Relaxed structures: Cmcm BaPd(010) on I4/mcm Zr2Si(101)

6 cells of BaPd(010) on 4 of Zr2Si(101), with [100] along [10-1]; the film is strained by −3.6% and −4.3% in the plane and +5.9% along its normal. The learned potential PET-MAD placed the film on the substrate, for up to three pairs of terminations. DFT then relaxed up to 6 Å on each side of the interface, with the rest of the substrate held and the rest of the film rigid, and the same atoms of each slab alone.

The interface (24 Ba, 24 Pd, 24 Si and 48 Zr atoms), relaxed in r2SCAN+rVV10:
120
Lattice="6.6733 5.2154 0 -8.1521 10.4308 0 0 0 36" pbc="T T F"
Zr 0.395 3.161 6.569
Zr -3.681 8.377 6.569
Zr 1.694 8.377 6.569
Zr -2.382 13.592 6.569
Si 0.421 0.385 6.781
Si -3.654 5.601 6.781
Si 1.72 5.601 6.781
Si -2.356 10.816 6.781
Zr -0.954 6.293 7.266
Zr 4.421 6.293 7.266
Zr -5.03 11.508 7.266
Zr 0.345 11.508 7.266
Zr -2.208 3.783 8.471
Zr 3.167 3.783 8.471
Zr -6.284 8.998 8.471
Zr -0.909 8.998 8.471
Si 0.476 4.581 8.889
Si 5.851 4.581 8.889
Si -3.6 9.796 8.889
Si 1.775 9.796 8.889
Zr 0.58 1.792 9.249
Zr -3.496 7.008 9.249
Zr 1.879 7.008 9.249
Zr -2.197 12.223 9.249
Zr -0.922 6.343 10.563
Zr 4.452 6.343 10.563
Zr -4.998 11.559 10.563
Zr 0.376 11.559 10.563
Si -0.828 3.555 10.944
Si 4.547 3.556 10.944
Si -4.904 8.771 10.944
Si 0.471 8.771 10.944
Zr 1.858 4.331 11.329
Zr -2.218 9.546 11.329
Zr 3.156 9.546 11.329
Zr -0.92 14.762 11.329
Zr 0.571 1.754 12.618
Zr -3.516 6.979 12.64
Zr 1.854 6.976 12.606
Zr -2.208 12.187 12.652
Si 4.544 7.749 12.988
Si -0.836 7.756 13.013
Si -4.887 12.95 13.006
Si 0.489 12.956 13.025
Zr 4.656 4.949 13.367
Zr -0.744 4.965 13.373
Zr -4.787 10.162 13.415
Zr 0.566 10.174 13.408
Zr 1.82 4.27 14.65
Zr 3.128 9.515 14.699
Zr -0.942 14.702 14.668
Zr -2.25 9.505 14.751
Si 3.222 6.703 15.013
Si -2.155 6.722 15.087
Si -6.202 11.914 15.084
Si -0.839 11.926 15.136
Zr -0.757 2.314 15.422
Zr -4.827 7.522 15.549
Zr 0.527 7.523 15.461
Zr -3.535 12.729 15.494
Zr -0.714 4.965 16.631
Zr 4.645 5.006 16.686
Zr 0.606 10.172 16.78
Zr -4.811 10.254 16.931
Si 0.657 0.517 16.957
Si 1.916 5.713 16.961
Si -2.089 10.967 17.125
Si -3.382 5.673 17.177
Zr 3.355 8.068 17.401
Zr 1.876 3.015 17.464
Zr -1.961 8.086 17.515
Zr -0.74 13.463 17.532
Pd 3.352 5.559 18.983
Pd 2.034 9.673 19.278
Ba -3.721 13.091 19.622
Ba 0.933 6.92 19.808
Ba -4.716 7.449 19.76
Ba 0.097 0.824 19.988
Ba -1.695 4.321 19.996
Pd 1.426 3.692 20.12
Pd -4.741 10.439 20.24
Ba -1.183 10.372 20.181
Pd -1.834 7.456 20.523
Pd -0.886 13.463 20.542
Pd 2.804 8.499 21.944
Pd 2.315 2.053 22.145
Pd -3.123 9.13 22.35
Pd -0.415 5.687 22.547
Pd 5.807 4.578 22.568
Pd 0.172 11.801 22.643
Ba 2.784 5.226 22.711
Ba -3.441 6.069 23.205
Ba -6.038 9.557 23.183
Ba -0.618 2.6 23.312
Ba -0.001 8.67 23.307
Ba -2.872 12.116 23.28
Ba 2.369 2.16 25.95
Ba 5.706 4.768 25.95
Ba -0.348 5.637 25.95
Ba 2.989 8.245 25.95
Ba -3.065 9.114 25.95
Ba 0.271 11.722 25.95
Pd -0.649 2.602 26.821
Pd 2.687 5.21 26.821
Pd -3.367 6.079 26.821
Pd -0.03 8.687 26.821
Pd -6.084 9.556 26.821
Pd -2.747 12.164 26.821
Pd 0.702 0.859 28.462
Pd 4.038 3.467 28.462
Pd -2.016 4.336 28.462
Pd 1.321 6.944 28.462
Pd -4.733 7.813 28.462
Pd -1.397 10.421 28.462
Ba 1.012 3.903 29.449
Ba 4.349 6.511 29.449
Ba -1.705 7.38 29.449
Ba 1.631 9.988 29.449
Ba -4.423 10.857 29.449
Ba -1.086 13.465 29.449

The strained slab of Cmcm BaPd(010) alone (24 Ba and 24 Pd atoms), relaxed in r2SCAN+rVV10:
48
Lattice="6.6733 5.2154 0 -8.1521 10.4308 0 0 0 23.04" pbc="T T F"
Ba 0.73 0.849 6.647
Ba 4.065 3.454 6.646
Ba -1.994 4.324 6.648
Ba 1.343 6.933 6.647
Ba -4.708 7.799 6.648
Ba -1.372 10.411 6.652
Pd 1.033 3.893 7.632
Pd 4.369 6.498 7.637
Pd -1.68 7.365 7.64
Pd 1.665 9.968 7.645
Pd -4.397 10.841 7.64
Pd -1.06 13.454 7.64
Pd 2.4 2.158 9.278
Pd 5.737 4.763 9.282
Pd -0.319 5.63 9.291
Pd 3.024 8.237 9.296
Pd -3.033 9.105 9.286
Pd 0.304 11.712 9.281
Ba -0.629 2.583 10.145
Ba 2.705 5.191 10.141
Ba -3.345 6.061 10.148
Ba -0.008 8.666 10.146
Ba -6.064 9.538 10.143
Ba -2.726 12.146 10.144
Ba 2.395 2.148 12.894
Ba 5.732 4.756 12.894
Ba -0.322 5.625 12.894
Ba 3.014 8.233 12.894
Ba -3.04 9.102 12.894
Ba 0.297 11.71 12.894
Pd -0.624 2.59 13.766
Pd 2.713 5.197 13.766
Pd -3.341 6.067 13.766
Pd -0.004 8.674 13.766
Pd -6.058 9.544 13.766
Pd -2.722 12.151 13.766
Pd 0.727 0.847 15.407
Pd 4.064 3.455 15.407
Pd -1.99 4.324 15.407
Pd 1.347 6.932 15.407
Pd -4.707 7.801 15.407
Pd -1.371 10.409 15.407
Ba 1.038 3.891 16.394
Ba 4.374 6.499 16.394
Ba -1.68 7.368 16.394
Ba 1.657 9.976 16.394
Ba -4.397 10.845 16.394
Ba -1.06 13.453 16.394
